Relaxed surfaces of MnCo3B4 (Pm)

Miller indices refer to the conventional cell with roughly a = 4.0 Å, b = 3.0 Å, c = 5.3 Å, beta = 90.4°. A slab's termination, or an adsorbate's site, needn't be the most stable one. Unless it was free, the lattice is the bulk crystal's, which may come from another functional.

A (012) slab (24 B, 18 Co and 6 Mn atoms, net moment 20.4 μB), relaxed in r2SCAN with the first 16 atoms held:
48
Lattice="3.9364 0 0 -0.0855 8.0033 0 0 0 24.9954" pbc="T T F"
B -0.024 3.587 11.11
B 2.803 7.651 11.181
Co 2.915 1.769 11.318
Mn 3.851 5.752 11.296
Co 0.944 0.119 11.716
Co 1.916 4.13 11.726
B 0.948 2.234 11.845
B 1.88 6.284 11.9
B 3.912 1.335 13.095
B 2.803 5.4 13.167
Mn 3.851 3.5 13.281
Co 2.83 7.521 13.303
Co 1.916 1.878 13.711
Co 0.859 5.871 13.701
B 0.863 7.986 13.83
B 1.88 4.033 13.885
B 0.025 0.021 7.201
Mn 0.046 2.169 7.171
B 2.919 4.198 7.29
Co 2.925 6.237 7.452
B 0.96 6.691 7.736
Co 2.012 0.581 7.763
B 2.033 2.792 7.801
Co 0.939 4.583 7.81
B -0.03 5.833 9.127
B 2.875 1.905 9.153
Mn 3.843 7.985 9.331
Co 2.909 4.006 9.373
Co 0.92 2.366 9.701
Co 1.893 6.405 9.748
B 1.965 0.542 9.906
B 0.949 4.478 9.869
B 3.82 7.091 15.072
B 2.82 3.168 15.15
Mn 3.862 1.248 15.29
Co 2.852 5.273 15.271
Co 0.863 3.642 15.678
Co 1.817 7.665 15.735
B 0.833 5.737 15.823
B 1.923 1.788 15.875
Co 2.836 3.042 17.231
B 3.798 4.854 17.246
Mn 3.779 7.056 17.315
B 2.825 0.934 17.375
Co 0.872 1.406 17.526
Co 1.811 5.42 17.506
B 0.899 3.508 17.751
B 1.803 7.543 17.848
